Relaxed structures from a DFT study of perovskite SrTiO3 with 1 Y for Ti and 1 Nb for Ti in 4 formula units; lowest arrangement found, stress-free

They can include metastable forms, forms that only their symmetry keeps from distorting, and reference structures, such as a clean host or a free molecule. Many lattices were held, and may come from another functional. Learned potentials proposed many of the starting structures, and made any amorphous part.

A crystal, started in the perovskite structure (1 Nb, 12 O, 4 Sr, 2 Ti and 1 Y atoms), relaxed in PBEsol with the lattice free:
20
Lattice="4.0021 4.0133 0.0057 4.0072 -4.0184 0.0024 -0.0081 -0.0033 -8.0433" pbc="T T T"
O 5.791 -2.149 -8.026
O 2.299 -1.939 -7.882
Sr 3.957 -3.941 -7.848
Sr 3.966 -0.034 -7.843
O 6 -0.072 -6.173
O 4.018 2.009 -6.246
Ti 5.88 2.11 -6.016
Ti 5.928 -1.912 -5.914
O 2.011 -0.022 -5.912
O 4.077 -2.02 -5.824
O 5.863 1.746 -4.173
Sr 3.901 -3.905 -4.086
Sr 3.912 0.096 -4.099
O 2.265 2.116 -4.076
O 4.142 -1.559 -2.268
O 1.527 0.11 -2.216
Y 5.982 2.005 -1.989
Nb 5.999 -2.017 -1.906
O 6.543 -0.149 -1.873
O 3.878 1.433 -1.836

A crystal, started in the perovskite structure (1 Nb, 12 O, 4 Sr, 2 Ti and 1 Y atoms), relaxed in r2SCAN+rVV10 with the lattice free:
20
Lattice="4.0062 4.0163 0.0055 4.0094 -4.0194 0.0054 -0.0109 -0.0002 -8.0751" pbc="T T T"
O 5.816 -2.125 -8.053
Sr 3.965 -3.953 -7.888
O 2.266 -1.95 -7.91
Sr 3.973 -0.03 -7.885
O 5.995 -0.069 -6.169
O 4.019 2.019 -6.245
O 2.019 -0.019 -5.952
Ti 5.893 2.109 -6.04
O 4.076 -2.029 -5.867
Ti 5.933 -1.919 -5.94
O 5.879 1.79 -4.188
Sr 3.917 -3.927 -4.111
Sr 3.935 0.086 -4.127
O 2.232 2.099 -4.092
O 4.143 -1.53 -2.238
O 1.499 0.118 -2.181
Y 5.991 2.01 -1.998
Nb 6.002 -2.014 -1.911
O 6.546 -0.145 -1.896
O 3.876 1.442 -1.861

A crystal, started in the perovskite structure (1 Nb, 12 O, 4 Sr, 2 Ti and 1 Y atoms), relaxed in LDA with the lattice free:
20
Lattice="3.9583 3.9744 0.0074 3.9572 -3.9733 0.0096 -0.0171 0.0022 -7.9694" pbc="T T T"
O 5.714 -2.095 -7.932
Sr 3.911 -3.897 -7.777
O 2.271 -1.925 -7.806
Sr 3.921 -0.032 -7.775
O 3.958 2.003 -6.18
O 5.913 -0.051 -6.088
Ti 5.823 2.087 -5.957
Ti 5.859 -1.896 -5.872
O 1.986 -0.006 -5.867
O 4.007 -1.996 -5.763
Sr 3.852 -3.872 -4.052
Sr 3.882 0.096 -4.08
O 5.789 1.749 -4.124
O 2.228 2.08 -4.026
O 4.082 -1.497 -2.235
O 1.45 0.113 -2.149
Y 5.911 1.993 -1.964
Nb 5.925 -1.987 -1.897
O 6.483 -0.135 -1.852
O 3.83 1.393 -1.821
